Relaxed surfaces of Fe3Co2Ir3 (P4/mmm)

Miller indices refer to the conventional cell with roughly a = 2.8 Å, c = 12.8 Å. A slab's termination, or an adsorbate's site, needn't be the most stable one. Unless it was free, the lattice is the bulk crystal's, which may come from another functional.

A (104) slab (10 Co, 15 Fe and 15 Ir atoms, net moment 66.3 μB), relaxed in r2SCAN:
40
Lattice="2.8021 0 0 0 17.0355 0 0 0 23.1956" pbc="T T F"
Fe 0 2.363 7.027
Co 1.401 0.326 7.224
Fe 0 15.289 7.218
Ir 1.401 4.51 7.42
Fe 0 11.207 7.465
Co 1.401 13.232 7.461
Ir 0 6.75 7.625
Ir 1.401 9.048 7.75
Fe 0 0.376 9.102
Co 1.401 15.393 9.22
Ir 1.401 2.52 9.25
Fe 0 13.36 9.36
Co 1.401 11.352 9.546
Ir 0 4.847 9.629
Fe 0 9.378 9.791
Ir 1.401 7.219 9.912
Fe 0 15.516 11.189
Ir 1.401 0.642 11.287
Co 1.401 13.514 11.397
Ir 0 2.987 11.598
Fe 0 11.505 11.598
Co 1.401 9.496 11.798
Ir 1.401 5.332 11.909
Fe 0 7.493 12.006
Ir 1.401 15.79 13.284
Fe 0 13.631 13.404
Ir 0 1.127 13.567
Co 1.401 11.657 13.65
Fe 0 9.649 13.836
Ir 1.401 3.454 13.945
Co 1.401 7.616 13.976
Fe 0 5.598 14.094
Ir 1.401 13.961 15.445
Ir 0 16.26 15.571
Co 1.401 9.777 15.735
Fe 0 11.802 15.73
Ir 1.401 1.464 15.775
Co 1.401 5.648 15.972
Fe 0 7.721 15.978
Fe 0 3.611 16.169

A (103) slab (20 Co, 30 Fe and 30 Ir atoms, net moment 133.3 μB), relaxed in r2SCAN:
80
Lattice="2.8021 0 0 0 30.6754 0 0 0 26.0387" pbc="T T F"
Fe 0 0.002 7.123
Co 1.401 13.279 7.494
Co 1.401 28.761 7.553
Fe 0 11.373 7.79
Fe 0 26.743 7.784
Ir 1.401 9.231 8.329
Ir 1.401 24.634 8.361
Fe 0 2.519 8.546
Ir 0 6.946 8.526
Fe 0 17.92 8.574
Ir 0 22.343 8.565
Ir 1.401 4.69 8.653
Ir 1.401 20.099 8.679
Co 1.401 0.541 8.987
Co 1.401 15.9 9
Fe 0 13.854 9.287
Fe 0 29.16 9.411
Co 1.401 11.831 9.794
Co 1.401 27.173 9.818
Fe 0 9.906 10.289
Fe 0 25.249 10.331
Ir 1.401 7.771 10.701
Ir 1.401 3.016 10.758
Ir 0 5.375 10.788
Ir 1.401 18.375 10.757
Ir 0 20.742 10.821
Ir 1.401 23.13 10.764
Fe 0 16.226 10.873
Fe 0 0.894 10.958
Co 1.401 14.239 11.307
Co 1.401 29.594 11.37
Fe 0 12.274 11.755
Fe 0 27.607 11.806
Co 1.401 10.302 12.259
Co 1.401 25.639 12.305
Fe 0 8.345 12.734
Fe 0 23.682 12.804
Ir 0 3.829 13.019
Ir 1.401 6.195 12.978
Ir 1.401 16.797 13.02
Ir 0 19.167 13.019
Ir 1.401 21.538 13.019
Ir 1.401 1.464 13.061
Fe 0 14.652 13.235
Fe 0 29.99 13.305
Co 1.401 12.696 13.734
Co 1.401 28.033 13.78
Fe 0 10.728 14.233
Fe 0 26.06 14.284
Co 1.401 8.74 14.669
Co 1.401 24.095 14.732
Fe 0 6.765 15.081
Ir 0 17.593 15.218
Fe 0 22.109 15.165
Ir 0 2.283 15.25
Ir 1.401 4.643 15.281
Ir 1.401 15.204 15.275
Ir 1.401 19.96 15.282
Ir 1.401 30.564 15.337
Fe 0 13.085 15.707
Fe 0 28.428 15.75
Co 1.401 11.162 16.22
Co 1.401 26.503 16.245
Fe 0 9.174 16.628
Fe 0 24.48 16.752
Co 1.401 22.434 17.038
Co 1.401 7.118 17.051
Ir 1.401 2.969 17.386
Ir 1.401 18.235 17.36
Ir 0 0.713 17.513
Fe 0 5.139 17.493
Ir 0 15.991 17.473
Fe 0 20.414 17.465
Ir 1.401 13.7 17.678
Ir 1.401 29.103 17.709
Fe 0 26.962 18.249
Fe 0 11.591 18.255
Co 1.401 9.573 18.486
Co 1.401 25.056 18.545
Fe 0 7.656 18.916

A (102) slab (10 Co, 15 Fe and 15 Ir atoms, net moment 66.6 μB), relaxed in r2SCAN:
40
Lattice="2.8021 0 0 0 13.9995 0 0 0 26.8942" pbc="T T F"
Fe 0 9.017 7.152
Co 1.401 13.658 7.614
Ir 1.401 7.016 7.919
Fe 0 11.803 8.133
Ir 0 4.792 8.488
Co 1.401 9.888 8.908
Ir 1.401 2.595 8.979
Fe 0 0.438 9.3
Fe 0 8.044 9.738
Co 1.401 12.515 10.063
Ir 1.401 5.994 10.471
Fe 0 10.641 10.796
Ir 0 3.642 10.967
Ir 1.401 1.32 11.382
Co 1.401 8.765 11.589
Fe 0 13.254 11.917
Fe 0 6.904 12.384
Co 1.401 11.387 12.668
Ir 1.401 4.829 12.999
Ir 0 2.513 13.447
Fe 0 9.513 13.447
Ir 1.401 0.197 13.895
Co 1.401 7.639 14.226
Fe 0 12.121 14.51
Fe 0 5.771 14.977
Co 1.401 10.26 15.305
Ir 1.401 3.706 15.512
Ir 0 1.384 15.927
Fe 0 8.384 16.098
Ir 1.401 13.031 16.423
Co 1.401 6.51 16.831
Fe 0 10.981 17.156
Fe 0 4.588 17.594
Ir 1.401 2.431 17.915
Co 1.401 9.138 17.986
Ir 0 0.234 18.406
Fe 0 7.222 18.762
Ir 1.401 12.009 18.975
Co 1.401 5.368 19.28
Fe 0 10.008 19.743
